Relaxed structures: P63/mmc Co(0001) on Fm-3m TaC(100)

9 cells of Co(0001) on 5 of TaC(100), with [1-100] along [001]; the film is strained by +4.3% and +0.4% in the plane and −2.6% along its normal. The learned potential PET-MAD placed the film on the substrate, for up to three pairs of terminations. DFT then relaxed up to 6 Å on each side of the interface, with the rest of the substrate held and the rest of the film rigid, and the same atoms of each slab alone.

The interface (C30Co54Ta30), relaxed in r2SCAN+rVV10:
114
Lattice="3.1504 3.1504 0 -9.4512 6.3008 0 0 0 36" pbc="T T F"
C 0.004 0.003 6.529
C -3.147 3.153 6.529
C 0.004 3.153 6.529
C -6.297 6.303 6.529
C -3.147 6.303 6.529
Ta -1.571 1.579 6.752
Ta 1.579 1.579 6.752
Ta -4.722 4.73 6.752
Ta -1.571 4.73 6.752
Ta -4.721 7.88 6.752
C -1.575 1.576 8.81
C 1.576 1.576 8.81
C -4.725 4.726 8.81
C -1.575 4.726 8.81
C -4.725 7.876 8.81
Ta 0 0 8.889
Ta -3.15 3.15 8.889
Ta 0 3.15 8.889
Ta -6.3 6.301 8.889
Ta -3.15 6.301 8.889
C 0 0 11.06
Ta -1.575 1.575 11.06
Ta 1.575 1.575 11.06
C -3.15 3.15 11.06
C 0 3.15 11.06
Ta -4.726 4.726 11.06
Ta -1.575 4.726 11.06
C -6.301 6.301 11.06
C -3.15 6.301 11.06
Ta -4.726 7.876 11.06
C -1.575 1.576 13.291
C 1.574 1.575 13.291
Ta -3.15 3.147 13.319
Ta 0.003 3.15 13.321
Ta 3.147 3.152 13.32
C -4.725 4.726 13.288
C -1.575 4.724 13.289
Ta -6.302 6.302 13.319
Ta -3.15 6.301 13.318
C -4.726 7.877 13.289
C 0.002 0.003 15.497
Ta -1.573 1.577 15.523
Ta 1.577 1.578 15.522
C -3.154 3.147 15.494
C 0.002 3.153 15.498
Ta -4.723 4.727 15.509
Ta -1.578 4.723 15.515
C -6.305 6.298 15.493
C -3.148 6.303 15.482
Ta -4.731 7.875 15.513
Ta -3.167 3.153 17.625
Ta 0.002 3.157 17.631
Ta -9.444 6.304 17.631
Ta -6.299 6.286 17.622
Ta -3.149 6.305 17.605
C -1.577 1.583 17.936
C -4.719 4.735 17.946
C -7.867 7.876 17.938
C -1.584 4.726 17.961
C -4.726 7.866 17.96
Co 0.544 1.281 19.804
Co -1.398 2.859 19.776
Co 1.306 3.669 19.795
Co -5.374 4.048 19.842
Co -3.012 4.689 19.756
Co -4.749 6.41 19.752
Co -6.566 8.037 19.774
Co -0.654 5.209 19.876
Co -7.368 5.62 19.879
Co 0.134 2.61 21.734
Co 2.638 3.254 21.733
Co -3.345 6.08 21.733
Co -2.305 1.855 21.767
Co -4.028 3.601 21.754
Co -1.639 4.296 21.792
Co -5.819 5.39 21.755
Co -7.565 7.113 21.767
Co -5.127 7.783 21.794
Co 0.444 1.132 23.74
Co 1.159 3.567 23.743
Co -5.497 3.927 23.733
Co -1.302 2.864 23.772
Co -3.06 4.632 23.764
Co -0.611 5.315 23.763
Co -7.261 5.663 23.763
Co -4.793 6.365 23.766
Co -6.562 8.125 23.771
Co -2.317 1.848 25.709
Co 0.133 2.548 25.709
Co 2.584 3.248 25.709
Co -4.067 3.598 25.709
Co -1.617 4.298 25.709
Co -5.817 5.348 25.709
Co -3.367 6.048 25.709
Co -7.568 7.098 25.709
Co -5.117 7.798 25.709
Co 0.483 1.148 27.659
Co -1.267 2.898 27.659
Co 1.183 3.598 27.659
Co -5.467 3.948 27.659
Co -3.017 4.648 27.659
Co -0.567 5.348 27.659
Co -7.218 5.698 27.659
Co -4.767 6.398 27.659
Co -6.518 8.148 27.659
Co -2.317 1.848 29.609
Co 0.133 2.548 29.609
Co 2.584 3.248 29.609
Co -4.067 3.598 29.609
Co -1.617 4.298 29.609
Co -5.817 5.348 29.609
Co -3.367 6.048 29.609
Co -7.568 7.098 29.609
Co -5.117 7.798 29.609

The strained slab of P63/mmc Co(0001) alone (Co54), relaxed in r2SCAN+rVV10:
54
Lattice="3.1504 3.1504 0 -9.4512 6.3008 0 0 0 23.04" pbc="T T F"
Co 0.436 1.1 6.642
Co -1.314 2.85 6.642
Co 1.136 3.55 6.642
Co -5.515 3.9 6.642
Co -3.064 4.6 6.642
Co -0.614 5.3 6.642
Co -7.265 5.65 6.642
Co -4.815 6.351 6.642
Co -6.565 8.101 6.642
Co -2.338 1.831 8.534
Co 0.112 2.531 8.534
Co 2.562 3.232 8.534
Co -4.088 3.582 8.534
Co -1.638 4.282 8.534
Co -5.839 5.332 8.534
Co -3.388 6.032 8.534
Co -7.589 7.082 8.534
Co -5.138 7.782 8.534
Co 0.415 1.084 10.556
Co -1.335 2.835 10.556
Co 1.115 3.535 10.556
Co -5.535 3.885 10.556
Co -3.085 4.585 10.556
Co -0.635 5.285 10.556
Co -7.286 5.635 10.556
Co -4.835 6.335 10.556
Co -6.585 8.085 10.556
Co -2.355 1.812 12.495
Co 0.095 2.512 12.495
Co 2.545 3.212 12.495
Co -4.105 3.562 12.495
Co -1.655 4.262 12.495
Co -5.856 5.313 12.495
Co -3.405 6.013 12.495
Co -7.606 7.063 12.495
Co -5.155 7.763 12.495
Co 0.445 1.112 14.445
Co -1.305 2.862 14.445
Co 1.145 3.562 14.445
Co -5.505 3.912 14.445
Co -3.055 4.612 14.445
Co -0.605 5.313 14.445
Co -7.256 5.663 14.445
Co -4.806 6.363 14.445
Co -6.556 8.113 14.445
Co -2.355 1.812 16.395
Co 0.095 2.512 16.395
Co 2.545 3.212 16.395
Co -4.105 3.562 16.395
Co -1.655 4.262 16.395
Co -5.856 5.313 16.395
Co -3.405 6.013 16.395
Co -7.606 7.063 16.395
Co -5.155 7.763 16.395
